Relaxed surfaces of Ir2SnGa2 (P-4c2)

Miller indices refer to the conventional cell with roughly a = 6.0 Å, c = 9.7 Å. A slab's termination, or an adsorbate's site, needn't be the most stable one. Unless it was free, the lattice is the bulk crystal's, which may come from another functional.

A (102) slab (24 Ga, 24 Ir and 12 Sn atoms), relaxed in r2SCAN with the first 30 atoms held:
60
Lattice="5.9004 0 0 0 15.365 0 0 0 25.3648" pbc="T T F"
Sn 4.505 1.407 6.096
Sn 1.396 9.089 6.096
Ga 1.374 5.218 6.636
Ga 4.526 12.9 6.636
Ir 2.846 7.059 7.149
Ir 3.054 14.742 7.149
Ga 1.884 1.575 7.332
Ga 4.016 9.258 7.332
Ir 0.026 3.254 7.357
Ir 5.874 10.936 7.357
Ir 2.94 3.751 7.848
Ir 2.96 11.433 7.848
Sn 4.787 5.578 8.105
Sn 1.114 13.261 8.105
Ir 5.893 0.246 8.204
Ir 0.007 7.929 8.204
Ga 4.446 2.077 9.032
Ga 1.455 9.759 9.032
Ga 2.02 6.888 9.397
Ga 3.88 14.571 9.397
Sn 1.06 3.912 9.689
Sn 4.841 11.595 9.689
Ga 1.413 0.668 10.203
Ga 4.488 8.351 10.203
Ir 2.95 2.46 10.899
Ir 0 6.302 10.899
Ir 2.95 10.143 10.899
Ir 0 13.984 10.899
Ga 3.88 4.719 11.207
Ga 2.02 12.401 11.207
Ir 2.874 6.908 11.62
Ir 3.026 14.591 11.62
Ir 0.048 3.449 12.061
Ir 5.853 11.131 12.061
Sn 4.805 1.057 12.189
Sn 1.096 8.74 12.189
Ga 1.34 5.395 13.024
Ga 4.56 13.077 13.024
Ga 2.099 2.525 13.219
Ga 3.801 10.207 13.219
Sn 4.72 7.112 13.332
Sn 1.181 14.794 13.332
Ga 4.686 3.921 14.105
Ga 1.214 11.603 14.105
Ir 0.11 1.67 14.571
Ir 5.79 9.353 14.571
Ir 2.912 5.703 15.006
Ir 2.988 13.385 15.006
Ir 5.808 6.033 15.414
Ir 0.092 13.715 15.414
Ga 4.25 0.16 15.455
Ir 3.116 2.42 15.472
Ga 1.651 7.842 15.455
Ir 2.784 10.103 15.472
Ga 1.733 0.267 15.958
Ga 4.168 7.95 15.958
Sn 1.087 3.837 16.201
Sn 4.813 11.52 16.201
Ga 4.204 4.351 16.71
Ga 1.696 12.033 16.71

A (102) slab (24 Ga, 24 Ir and 12 Sn atoms), relaxed in r2SCAN with the first 30 atoms held:
60
Lattice="5.9004 0 0 0 15.365 0 0 0 25.3648" pbc="T T F"
Ga 4.111 4.519 6.272
Ga 1.79 12.202 6.272
Ga 1.577 0.591 6.604
Ga 4.324 8.273 6.604
Sn 0.978 4.01 6.998
Sn 4.923 11.692 6.998
Ir 5.785 6.371 7.133
Ir 0.115 14.054 7.133
Ir 3.018 2.499 7.371
Ir 2.882 10.181 7.371
Ga 4.058 0.21 7.516
Ga 1.843 7.892 7.516
Ir 2.846 5.671 8.105
Ir 3.054 13.354 8.105
Ir 0.01 1.718 8.295
Ir 5.89 9.401 8.295
Ga 4.452 3.837 8.945
Ga 1.448 11.519 8.945
Sn 4.841 7.063 9.397
Sn 1.06 14.745 9.397
Ga 2.02 2.357 9.689
Ga 3.88 10.039 9.689
Ga 1.413 5.248 10.075
Ga 4.488 12.931 10.075
Sn 4.841 1.008 10.755
Sn 1.06 8.691 10.755
Ir 0 3.379 10.864
Ir 0 11.061 10.864
Ir 2.95 6.958 11.178
Ir 2.95 14.641 11.178
Ga 3.921 4.756 11.783
Ga 1.979 12.438 11.783
Ir 2.939 2.496 11.932
Ir 0.004 6.337 11.919
Ir 2.962 10.178 11.932
Ir 5.897 14.02 11.919
Ga 1.417 0.681 12.682
Ga 4.484 8.364 12.682
Sn 1.101 4.039 13.127
Sn 4.8 11.721 13.127
Ga 1.959 6.954 13.449
Ga 3.941 14.637 13.449
Ga 4.49 2.146 13.778
Ga 1.41 9.829 13.778
Ir 0.004 0.309 14.677
Ir 5.897 7.991 14.677
Sn 4.809 5.645 14.884
Sn 1.091 13.328 14.884
Ir 2.971 3.811 14.962
Ir 2.929 11.494 14.962
Ga 1.916 1.65 15.485
Ir 0.057 3.312 15.468
Ga 3.985 9.332 15.485
Ir 5.844 10.994 15.468
Ir 2.827 7.143 15.686
Ir 3.073 14.825 15.686
Ga 1.429 5.253 16.223
Ga 4.472 12.935 16.223
Sn 4.512 1.495 16.756
Sn 1.388 9.178 16.756

A (102) slab with H added as an adsorbate (48 Ga, 1 H, 48 Ir and 24 Sn atoms), relaxed in r2SCAN with the first 60 atoms held:
121
Lattice="11.8008 0 0 0 15.365 0 0 0 25.3648" pbc="T T F"
Ga 4.111 4.519 6.272
Ga 10.011 4.519 6.272
Ga 1.79 12.202 6.272
Ga 7.69 12.202 6.272
Ga 1.577 0.591 6.604
Ga 7.477 0.591 6.604
Ga 4.324 8.273 6.604
Ga 10.224 8.273 6.604
Sn 0.978 4.01 6.998
Sn 6.878 4.01 6.998
Sn 4.923 11.692 6.998
Sn 10.823 11.692 6.998
Ir 5.785 6.371 7.133
Ir 11.686 6.371 7.133
Ir 0.115 14.054 7.133
Ir 6.015 14.054 7.133
Ir 3.018 2.499 7.371
Ir 8.918 2.499 7.371
Ir 2.882 10.181 7.371
Ir 8.783 10.181 7.371
Ga 4.058 0.21 7.516
Ga 9.958 0.21 7.516
Ga 1.843 7.892 7.516
Ga 7.743 7.892 7.516
Ir 2.846 5.671 8.105
Ir 8.746 5.671 8.105
Ir 3.054 13.354 8.105
Ir 8.955 13.354 8.105
Ir 0.01 1.718 8.295
Ir 5.911 1.718 8.295
Ir 5.89 9.401 8.295
Ir 11.79 9.401 8.295
Ga 4.452 3.837 8.945
Ga 10.353 3.837 8.945
Ga 1.448 11.519 8.945
Ga 7.348 11.519 8.945
Sn 4.841 7.063 9.397
Sn 10.741 7.063 9.397
Sn 1.06 14.745 9.397
Sn 6.96 14.745 9.397
Ga 2.02 2.357 9.689
Ga 7.92 2.357 9.689
Ga 3.88 10.039 9.689
Ga 9.781 10.039 9.689
Ga 1.413 5.248 10.075
Ga 7.313 5.248 10.075
Ga 4.488 12.931 10.075
Ga 10.388 12.931 10.075
Sn 4.841 1.008 10.755
Sn 10.741 1.008 10.755
Sn 1.06 8.691 10.755
Sn 6.96 8.691 10.755
Ir 0 3.379 10.864
Ir 5.9 3.379 10.864
Ir 0 11.061 10.864
Ir 5.9 11.061 10.864
Ir 2.95 6.958 11.178
Ir 8.851 6.958 11.178
Ir 2.95 14.641 11.178
Ir 8.851 14.641 11.178
Ga 3.928 4.762 11.793
Ga 9.823 4.761 11.81
Ga 1.987 12.437 11.787
Ga 7.864 12.45 11.823
Ir 2.946 2.504 11.923
Ir 8.83 2.503 11.923
Ir 0.007 6.342 11.91
Ir 5.907 6.343 11.907
Ir 2.97 10.18 11.931
Ir 8.86 10.187 11.927
Ir 0.001 14.021 11.915
Ir 5.883 14.033 11.888
Ga 1.421 0.698 12.671
Ga 7.317 0.67 12.677
Ga 4.493 8.366 12.674
Ga 10.369 8.36 12.688
Sn 1.119 4.047 13.126
Sn 6.986 4.038 13.133
Sn 4.822 11.748 13.136
Sn 10.699 11.725 13.123
Ga 9.825 14.611 13.445
Ga 7.86 6.937 13.452
Ga 1.954 6.96 13.451
Ga 3.928 14.62 13.481
Ga 10.402 2.174 13.739
Ga 1.38 9.834 13.744
Ga 4.499 2.138 13.771
Ga 7.32 9.839 13.784
Ir 11.779 0.331 14.642
Ir 5.893 0.295 14.656
Ir 5.905 7.986 14.669
Ir 11.788 7.998 14.682
Sn 1.164 13.377 14.824
Ir 8.885 3.819 14.945
Sn 4.805 5.644 14.937
Sn 10.734 5.641 14.935
Ir 2.922 11.465 14.928
Ir 2.984 3.776 14.973
Ir 8.83 11.527 14.965
Sn 6.938 13.326 15.082
Ga 7.805 1.657 15.445
Ga 1.945 1.598 15.506
Ir 0.077 3.284 15.451
Ir 5.952 3.314 15.473
Ga 3.979 9.307 15.463
Ga 9.891 9.363 15.483
Ir 5.834 10.967 15.489
Ir 11.765 11.034 15.457
Ir 2.808 7.131 15.694
Ir 8.738 7.146 15.685
Ir 8.966 14.839 15.677
Ir 3.154 14.815 15.883
Ga 1.448 5.213 16.237
Ga 7.347 5.235 16.24
Ga 10.419 12.987 16.172
Ga 4.395 12.814 16.385
Sn 10.39 1.511 16.726
Sn 1.4 9.203 16.733
Sn 4.593 1.471 16.802
Sn 7.297 9.161 16.752
H 2.215 14.524 17.143

A (102) slab with H added as an adsorbate (48 Ga, 1 H, 48 Ir and 24 Sn atoms), relaxed in r2SCAN with the first 60 atoms held:
121
Lattice="11.8008 0 0 0 15.365 0 0 0 25.3648" pbc="T T F"
Ga 4.111 4.519 6.272
Ga 10.011 4.519 6.272
Ga 1.79 12.202 6.272
Ga 7.69 12.202 6.272
Ga 1.577 0.591 6.604
Ga 7.477 0.591 6.604
Ga 4.324 8.273 6.604
Ga 10.224 8.273 6.604
Sn 0.978 4.01 6.998
Sn 6.878 4.01 6.998
Sn 4.923 11.692 6.998
Sn 10.823 11.692 6.998
Ir 5.785 6.371 7.133
Ir 11.686 6.371 7.133
Ir 0.115 14.054 7.133
Ir 6.015 14.054 7.133
Ir 3.018 2.499 7.371
Ir 8.918 2.499 7.371
Ir 2.882 10.181 7.371
Ir 8.783 10.181 7.371
Ga 4.058 0.21 7.516
Ga 9.958 0.21 7.516
Ga 1.843 7.892 7.516
Ga 7.743 7.892 7.516
Ir 2.846 5.671 8.105
Ir 8.746 5.671 8.105
Ir 3.054 13.354 8.105
Ir 8.955 13.354 8.105
Ir 0.01 1.718 8.295
Ir 5.911 1.718 8.295
Ir 5.89 9.401 8.295
Ir 11.79 9.401 8.295
Ga 4.452 3.837 8.945
Ga 10.353 3.837 8.945
Ga 1.448 11.519 8.945
Ga 7.348 11.519 8.945
Sn 4.841 7.063 9.397
Sn 10.741 7.063 9.397
Sn 1.06 14.745 9.397
Sn 6.96 14.745 9.397
Ga 2.02 2.357 9.689
Ga 7.92 2.357 9.689
Ga 3.88 10.039 9.689
Ga 9.781 10.039 9.689
Ga 1.413 5.248 10.075
Ga 7.313 5.248 10.075
Ga 4.488 12.931 10.075
Ga 10.388 12.931 10.075
Sn 4.841 1.008 10.755
Sn 10.741 1.008 10.755
Sn 1.06 8.691 10.755
Sn 6.96 8.691 10.755
Ir 0 3.379 10.864
Ir 5.9 3.379 10.864
Ir 0 11.061 10.864
Ir 5.9 11.061 10.864
Ir 2.95 6.958 11.178
Ir 8.851 6.958 11.178
Ir 2.95 14.641 11.178
Ir 8.851 14.641 11.178
Ga 9.804 4.743 11.721
Ga 3.928 4.758 11.736
Ga 1.977 12.437 11.806
Ga 7.889 12.428 11.756
Ir 2.946 2.51 11.945
Ir 8.826 2.493 11.934
Ir 5.9 6.335 11.916
Ir 2.957 10.172 11.94
Ir 8.869 10.164 11.944
Ir 5.9 14.009 11.926
Ir 11.793 14.021 11.921
Ir 0.001 6.306 11.956
Ga 1.434 0.677 12.695
Ga 7.293 0.688 12.658
Ga 4.481 8.359 12.695
Ga 10.412 8.367 12.679
Sn 1.139 4.013 13.138
Sn 6.987 4.036 13.146
Sn 4.819 11.7 13.125
Sn 10.708 11.716 13.132
Ga 1.976 7.008 13.422
Ga 7.824 6.99 13.445
Ga 3.918 14.583 13.456
Ga 9.831 14.649 13.454
Ga 10.44 2.17 13.727
Ga 4.451 2.121 13.811
Ga 1.454 9.822 13.835
Ga 7.313 9.814 13.792
Ir 5.883 0.286 14.65
Ir 11.797 0.31 14.666
Sn 10.629 5.635 14.692
Ir 0.013 7.964 14.702
Ir 5.864 7.993 14.708
Sn 7.016 13.322 14.802
Ir 2.946 11.563 14.934
Sn 1.061 13.328 14.898
Ir 8.868 3.747 14.988
Sn 4.822 5.636 14.996
Ir 8.84 11.477 14.972
Ir 2.993 3.751 15.165
Ga 7.797 1.591 15.456
Ir 0.055 3.344 15.455
Ir 5.949 3.279 15.479
Ga 9.888 9.306 15.475
Ga 3.988 9.409 15.523
Ir 5.874 11.005 15.476
Ir 11.743 10.976 15.476
Ga 1.884 1.604 15.567
Ir 2.866 7.221 15.641
Ir 8.712 7.125 15.674
Ir 3.071 14.791 15.703
Ir 8.982 14.786 15.707
Ga 1.296 5.433 16.037
Ga 4.524 12.945 16.225
Ga 7.366 5.202 16.262
Ga 10.369 12.897 16.268
Sn 10.371 1.536 16.697
H 3.123 3.878 16.731
Sn 4.581 1.386 16.803
Sn 1.362 9.171 16.812
Sn 7.296 9.167 16.77

A (102) slab (48 Ga, 48 Ir and 24 Sn atoms), relaxed in r2SCAN with the first 60 atoms held:
120
Lattice="11.8008 0 0 0 15.365 0 0 0 25.3648" pbc="T T F"
Ga 4.111 4.519 6.272
Ga 10.011 4.519 6.272
Ga 1.79 12.202 6.272
Ga 7.69 12.202 6.272
Ga 1.577 0.591 6.604
Ga 7.477 0.591 6.604
Ga 4.324 8.273 6.604
Ga 10.224 8.273 6.604
Sn 0.978 4.01 6.998
Sn 6.878 4.01 6.998
Sn 4.923 11.692 6.998
Sn 10.823 11.692 6.998
Ir 5.785 6.371 7.133
Ir 11.686 6.371 7.133
Ir 0.115 14.054 7.133
Ir 6.015 14.054 7.133
Ir 3.018 2.499 7.371
Ir 8.918 2.499 7.371
Ir 2.882 10.181 7.371
Ir 8.783 10.181 7.371
Ga 4.058 0.21 7.516
Ga 9.958 0.21 7.516
Ga 1.843 7.892 7.516
Ga 7.743 7.892 7.516
Ir 2.846 5.671 8.105
Ir 8.746 5.671 8.105
Ir 3.054 13.354 8.105
Ir 8.955 13.354 8.105
Ir 0.01 1.718 8.295
Ir 5.911 1.718 8.295
Ir 5.89 9.401 8.295
Ir 11.79 9.401 8.295
Ga 4.452 3.837 8.945
Ga 10.353 3.837 8.945
Ga 1.448 11.519 8.945
Ga 7.348 11.519 8.945
Sn 4.841 7.063 9.397
Sn 10.741 7.063 9.397
Sn 1.06 14.745 9.397
Sn 6.96 14.745 9.397
Ga 2.02 2.357 9.689
Ga 7.92 2.357 9.689
Ga 3.88 10.039 9.689
Ga 9.781 10.039 9.689
Ga 1.413 5.248 10.075
Ga 7.313 5.248 10.075
Ga 4.488 12.931 10.075
Ga 10.388 12.931 10.075
Sn 4.841 1.008 10.755
Sn 10.741 1.008 10.755
Sn 1.06 8.691 10.755
Sn 6.96 8.691 10.755
Ir 0 3.379 10.864
Ir 5.9 3.379 10.864
Ir 0 11.061 10.864
Ir 5.9 11.061 10.864
Ir 2.95 6.958 11.178
Ir 8.851 6.958 11.178
Ir 2.95 14.641 11.178
Ir 8.851 14.641 11.178
Ga 3.921 4.756 11.779
Ga 9.824 4.757 11.79
Ga 1.982 12.436 11.783
Ga 7.877 12.438 11.79
Ir 2.937 2.497 11.931
Ir 8.841 2.498 11.929
Ir 0.005 6.338 11.915
Ir 5.903 6.336 11.917
Ir 2.963 10.176 11.934
Ir 8.86 10.178 11.931
Ir 5.896 14.023 11.915
Ir 11.797 14.016 11.922
Ga 1.414 0.682 12.679
Ga 7.32 0.682 12.681
Ga 4.487 8.362 12.683
Ga 10.379 8.359 12.688
Sn 1.102 4.039 13.131
Sn 7.003 4.04 13.126
Sn 4.808 11.72 13.128
Sn 10.7 11.713 13.126
Ga 7.858 6.95 13.448
Ga 1.954 6.959 13.448
Ga 9.836 14.628 13.449
Ga 3.945 14.638 13.451
Ga 4.505 2.149 13.764
Ga 10.388 2.145 13.78
Ga 1.406 9.824 13.778
Ga 7.323 9.822 13.791
Ir 5.909 0.308 14.674
Ir 11.798 0.305 14.673
Ir 5.898 7.986 14.681
Ir 11.791 7.988 14.682
Sn 4.805 5.641 14.889
Sn 10.713 5.641 14.911
Sn 1.092 13.325 14.856
Sn 6.987 13.327 14.907
Ir 2.977 3.793 14.972
Ir 8.873 3.811 14.96
Ir 2.928 11.492 14.952
Ir 8.832 11.503 14.961
Ga 1.913 1.633 15.479
Ga 7.819 1.65 15.491
Ir 0.061 3.305 15.47
Ir 5.961 3.31 15.467
Ga 3.983 9.331 15.476
Ga 9.883 9.34 15.496
Ir 5.845 10.988 15.47
Ir 11.744 10.995 15.468
Ir 2.826 7.143 15.683
Ir 8.729 7.15 15.682
Ir 3.073 14.809 15.688
Ir 8.973 14.826 15.687
Ga 1.44 5.243 16.225
Ga 7.331 5.257 16.216
Ga 4.464 12.918 16.233
Ga 10.383 12.942 16.217
Sn 4.501 1.498 16.739
Sn 10.418 1.49 16.758
Sn 1.389 9.18 16.754
Sn 7.278 9.168 16.767

A (102) slab with S added as an adsorbate (48 Ga, 48 Ir, 1 S and 24 Sn atoms), relaxed in r2SCAN with the first 60 atoms held:
121
Lattice="11.8008 0 0 0 15.365 0 0 0 25.3648" pbc="T T F"
Sn 4.505 1.407 6.096
Sn 10.405 1.407 6.096
Sn 1.396 9.089 6.096
Sn 7.296 9.089 6.096
Ga 1.374 5.218 6.636
Ga 7.275 5.218 6.636
Ga 4.526 12.9 6.636
Ga 10.427 12.9 6.636
Ir 2.846 7.059 7.149
Ir 8.746 7.059 7.149
Ir 3.054 14.742 7.149
Ir 8.955 14.742 7.149
Ga 1.884 1.575 7.332
Ga 7.785 1.575 7.332
Ga 4.016 9.258 7.332
Ga 9.916 9.258 7.332
Ir 0.026 3.254 7.357
Ir 5.927 3.254 7.357
Ir 5.874 10.936 7.357
Ir 11.774 10.936 7.357
Ir 2.94 3.751 7.848
Ir 8.841 3.751 7.848
Ir 2.96 11.433 7.848
Ir 8.86 11.433 7.848
Sn 4.787 5.578 8.105
Sn 10.687 5.578 8.105
Sn 1.114 13.261 8.105
Sn 7.014 13.261 8.105
Ir 5.893 0.246 8.204
Ir 11.794 0.246 8.204
Ir 0.007 7.929 8.204
Ir 5.908 7.929 8.204
Ga 4.446 2.077 9.032
Ga 10.346 2.077 9.032
Ga 1.455 9.759 9.032
Ga 7.355 9.759 9.032
Ga 2.02 6.888 9.397
Ga 7.92 6.888 9.397
Ga 3.88 14.571 9.397
Ga 9.781 14.571 9.397
Sn 1.06 3.912 9.689
Sn 6.96 3.912 9.689
Sn 4.841 11.595 9.689
Sn 10.741 11.595 9.689
Ga 1.413 0.668 10.203
Ga 7.313 0.668 10.203
Ga 4.488 8.351 10.203
Ga 10.388 8.351 10.203
Ir 2.95 2.46 10.899
Ir 8.851 2.46 10.899
Ir 0 6.302 10.899
Ir 5.9 6.302 10.899
Ir 2.95 10.143 10.899
Ir 8.851 10.143 10.899
Ir 0 13.984 10.899
Ir 5.9 13.984 10.899
Ga 3.88 4.719 11.207
Ga 9.781 4.719 11.207
Ga 2.02 12.401 11.207
Ga 7.92 12.401 11.207
Ir 2.86 6.902 11.626
Ir 8.775 6.909 11.621
Ir 3.031 14.593 11.62
Ir 8.926 14.591 11.62
Ir 0.044 3.464 12.063
Ir 5.951 3.463 12.079
Ir 5.853 11.132 12.062
Ir 11.752 11.137 12.061
Sn 4.805 1.068 12.195
Sn 10.701 1.065 12.189
Sn 1.092 8.747 12.189
Sn 6.999 8.742 12.184
Ga 1.326 5.409 13.048
Ga 7.248 5.402 13.033
Ga 4.565 13.082 13.026
Ga 10.466 13.085 13.031
Ga 8.005 2.506 13.212
Ga 2.089 2.555 13.21
Ga 3.795 10.233 13.221
Ga 9.698 10.23 13.221
Sn 4.724 7.129 13.303
Sn 10.618 7.13 13.333
Sn 1.182 14.809 13.326
Sn 7.081 14.798 13.334
Ga 10.588 3.933 14.112
Ga 1.204 11.618 14.109
Ga 7.111 11.603 14.109
Ga 4.721 3.937 14.156
Ir 0.108 1.682 14.567
Ir 6.02 1.671 14.583
Ir 5.784 9.346 14.556
Ir 11.685 9.369 14.568
Ir 2.937 5.736 15.048
Ir 8.823 5.723 15.035
Ir 2.988 13.395 15.003
Ir 8.883 13.387 15.008
Ga 4.254 0.166 15.449
Ga 10.152 0.156 15.437
Ir 11.72 6.041 15.402
Ir 5.845 6.069 15.359
Ga 7.571 7.875 15.45
Ir 0.091 13.714 15.403
Ir 5.992 13.713 15.409
Ir 3.11 2.43 15.453
Ir 9.039 2.414 15.46
Ga 1.633 7.868 15.47
Ir 2.777 10.121 15.469
Ir 8.697 10.125 15.478
Ga 1.734 0.267 15.936
Ga 4.147 7.952 15.915
Ga 7.642 0.27 15.963
Ga 10.077 7.964 15.963
Sn 1.073 3.84 16.205
Sn 7.014 3.838 16.163
Sn 4.809 11.524 16.211
Sn 10.72 11.533 16.229
Ga 10.104 4.344 16.729
Ga 4.122 4.415 16.741
Ga 1.699 12.048 16.713
Ga 7.581 12.038 16.71
S 5.716 4.18 18.276

A (102) slab with S added as an adsorbate (48 Ga, 48 Ir, 1 S and 24 Sn atoms), relaxed in r2SCAN with the first 60 atoms held:
121
Lattice="11.8008 0 0 0 15.365 0 0 0 25.3648" pbc="T T F"
Ga 4.111 4.519 6.272
Ga 10.011 4.519 6.272
Ga 1.79 12.202 6.272
Ga 7.69 12.202 6.272
Ga 1.577 0.591 6.604
Ga 7.477 0.591 6.604
Ga 4.324 8.273 6.604
Ga 10.224 8.273 6.604
Sn 0.978 4.01 6.998
Sn 6.878 4.01 6.998
Sn 4.923 11.692 6.998
Sn 10.823 11.692 6.998
Ir 5.785 6.371 7.133
Ir 11.686 6.371 7.133
Ir 0.115 14.054 7.133
Ir 6.015 14.054 7.133
Ir 3.018 2.499 7.371
Ir 8.918 2.499 7.371
Ir 2.882 10.181 7.371
Ir 8.783 10.181 7.371
Ga 4.058 0.21 7.516
Ga 9.958 0.21 7.516
Ga 1.843 7.892 7.516
Ga 7.743 7.892 7.516
Ir 2.846 5.671 8.105
Ir 8.746 5.671 8.105
Ir 3.054 13.354 8.105
Ir 8.955 13.354 8.105
Ir 0.01 1.718 8.295
Ir 5.911 1.718 8.295
Ir 5.89 9.401 8.295
Ir 11.79 9.401 8.295
Ga 4.452 3.837 8.945
Ga 10.353 3.837 8.945
Ga 1.448 11.519 8.945
Ga 7.348 11.519 8.945
Sn 4.841 7.063 9.397
Sn 10.741 7.063 9.397
Sn 1.06 14.745 9.397
Sn 6.96 14.745 9.397
Ga 2.02 2.357 9.689
Ga 7.92 2.357 9.689
Ga 3.88 10.039 9.689
Ga 9.781 10.039 9.689
Ga 1.413 5.248 10.075
Ga 7.313 5.248 10.075
Ga 4.488 12.931 10.075
Ga 10.388 12.931 10.075
Sn 4.841 1.008 10.755
Sn 10.741 1.008 10.755
Sn 1.06 8.691 10.755
Sn 6.96 8.691 10.755
Ir 0 3.379 10.864
Ir 5.9 3.379 10.864
Ir 0 11.061 10.864
Ir 5.9 11.061 10.864
Ir 2.95 6.958 11.178
Ir 8.851 6.958 11.178
Ir 2.95 14.641 11.178
Ir 8.851 14.641 11.178
Ga 2.041 12.39 11.598
Ir 11.795 6.387 11.839
Ga 7.857 12.445 11.778
Ir 2.947 2.503 11.94
Ir 5.909 6.375 11.853
Ir 8.852 10.18 11.921
Ir 0.017 13.993 11.949
Ir 5.882 14.052 11.873
Ir 8.857 2.453 11.955
Ga 9.819 4.772 12.049
Ir 3.01 10.152 11.954
Ga 3.906 4.807 12.071
Ga 1.389 0.734 12.62
Ga 7.339 0.644 12.713
Ga 4.495 8.31 12.743
Ga 10.3 8.287 12.779
Sn 0.918 4.066 13.127
Sn 6.913 4.057 13.1
Sn 10.658 11.629 13.135
Sn 4.877 11.757 13.154
Ga 7.841 6.842 13.438
Ga 1.917 6.79 13.458
Ga 9.83 14.503 13.451
Ga 3.975 14.698 13.477
Ga 4.577 2.187 13.744
Ga 1.41 9.737 13.739
Ga 10.368 1.985 13.863
Ga 7.464 9.9 13.921
Sn 1.27 13.248 14.346
Ir 8.984 3.93 14.631
Ir 3.062 4.043 14.591
Ir 0.125 0.232 14.728
Ir 5.911 0.319 14.717
Ir 5.993 8.013 14.732
Ir 11.783 7.961 14.742
Ir 2.972 11.393 14.947
Ir 8.949 11.672 15.134
Ga 2.064 1.848 15.281
Sn 4.934 5.699 15.293
Ga 7.943 1.729 15.416
Sn 10.77 5.653 15.374
Ir 0.057 11.069 15.417
Sn 7.017 13.403 15.372
Ir 0.063 3.262 15.503
Ir 6.024 3.298 15.495
Ga 4.055 9.281 15.487
Ir 5.866 11.038 15.525
Ir 8.773 7.265 15.626
Ga 9.975 9.467 15.596
Ir 2.802 7.104 15.679
Ir 9.105 14.929 15.685
Ir 2.933 14.941 15.77
Ga 7.554 5.209 16.164
Ga 4.315 12.974 16.246
Ga 10.772 13.178 16.203
Ga 1.576 5.09 16.264
Sn 1.474 9.23 16.716
Sn 4.634 1.424 16.827
Sn 7.334 9.211 16.835
S 0.902 14.809 16.947
Sn 10.657 1.394 16.96

A (102) slab with S added as an adsorbate (48 Ga, 48 Ir, 1 S and 24 Sn atoms), relaxed in r2SCAN with the first 60 atoms held:
121
Lattice="11.8008 0 0 0 15.365 0 0 0 25.3648" pbc="T T F"
Sn 4.505 1.407 6.096
Sn 10.405 1.407 6.096
Sn 1.396 9.089 6.096
Sn 7.296 9.089 6.096
Ga 1.374 5.218 6.636
Ga 7.275 5.218 6.636
Ga 4.526 12.9 6.636
Ga 10.427 12.9 6.636
Ir 2.846 7.059 7.149
Ir 8.746 7.059 7.149
Ir 3.054 14.742 7.149
Ir 8.955 14.742 7.149
Ga 1.884 1.575 7.332
Ga 7.785 1.575 7.332
Ga 4.016 9.258 7.332
Ga 9.916 9.258 7.332
Ir 0.026 3.254 7.357
Ir 5.927 3.254 7.357
Ir 5.874 10.936 7.357
Ir 11.774 10.936 7.357
Ir 2.94 3.751 7.848
Ir 8.841 3.751 7.848
Ir 2.96 11.433 7.848
Ir 8.86 11.433 7.848
Sn 4.787 5.578 8.105
Sn 10.687 5.578 8.105
Sn 1.114 13.261 8.105
Sn 7.014 13.261 8.105
Ir 5.893 0.246 8.204
Ir 11.794 0.246 8.204
Ir 0.007 7.929 8.204
Ir 5.908 7.929 8.204
Ga 4.446 2.077 9.032
Ga 10.346 2.077 9.032
Ga 1.455 9.759 9.032
Ga 7.355 9.759 9.032
Ga 2.02 6.888 9.397
Ga 7.92 6.888 9.397
Ga 3.88 14.571 9.397
Ga 9.781 14.571 9.397
Sn 1.06 3.912 9.689
Sn 6.96 3.912 9.689
Sn 4.841 11.595 9.689
Sn 10.741 11.595 9.689
Ga 1.413 0.668 10.203
Ga 7.313 0.668 10.203
Ga 4.488 8.351 10.203
Ga 10.388 8.351 10.203
Ir 2.95 2.46 10.899
Ir 8.851 2.46 10.899
Ir 0 6.302 10.899
Ir 5.9 6.302 10.899
Ir 2.95 10.143 10.899
Ir 8.851 10.143 10.899
Ir 0 13.984 10.899
Ir 5.9 13.984 10.899
Ga 3.88 4.719 11.207
Ga 9.781 4.719 11.207
Ga 2.02 12.401 11.207
Ga 7.92 12.401 11.207
Ir 2.895 6.922 11.61
Ir 8.785 6.911 11.629
Ir 3.029 14.595 11.619
Ir 8.924 14.596 11.622
Sn 10.734 1.042 12.14
Ir 5.941 3.443 12.059
Ir 0.03 3.465 12.093
Ir 5.853 11.136 12.056
Ir 11.756 11.118 12.06
Sn 4.825 1.048 12.166
Sn 1.078 8.716 12.154
Sn 6.99 8.741 12.169
Ga 1.416 5.363 12.927
Ga 7.217 5.382 12.969
Ga 4.571 13.082 13.03
Ga 10.462 13.066 13.011
Ga 2.108 2.449 13.195
Ga 8.005 2.455 13.227
Ga 3.799 10.236 13.221
Ga 9.697 10.207 13.222
Sn 1.186 14.771 13.326
Sn 7.073 14.798 13.33
Sn 10.617 7.075 13.375
Sn 4.705 7.155 13.358
Ga 10.374 3.845 14.053
Ga 4.648 3.949 14.086
Ga 1.217 11.606 14.108
Ga 7.089 11.636 14.113
Ir 0.109 1.671 14.538
Ir 11.719 9.329 14.538
Ir 6.011 1.692 14.562
Ir 5.815 9.388 14.552
Ir 8.755 5.705 14.932
Ir 2.875 5.738 14.958
Ir 2.986 13.413 14.996
Ir 8.878 13.385 14.977
Ga 4.232 0.197 15.435
Ga 10.114 0.155 15.376
Ga 1.767 7.939 15.443
Ga 7.576 7.879 15.412
Ir 0.083 13.744 15.406
Ir 5.978 13.746 15.413
Ir 3.086 2.466 15.48
Ir 5.766 6.139 15.474
Ir 8.685 10.145 15.477
Ir 2.837 10.183 15.49
Ir 8.992 2.389 15.613
Ir 11.733 6.297 15.592
Sn 0.998 3.924 15.873
Ga 1.723 0.287 15.964
Ga 7.605 0.26 15.994
Ga 4.241 8.076 16.038
Sn 6.934 3.88 16.081
Ga 10.088 8.137 16.055
Sn 10.72 11.551 16.203
Sn 4.832 11.585 16.305
Ga 4.157 4.422 16.699
Ga 1.692 12.08 16.71
Ga 7.61 12.061 16.725
Ga 10.042 4.914 16.818
S 10.206 2.905 17.664
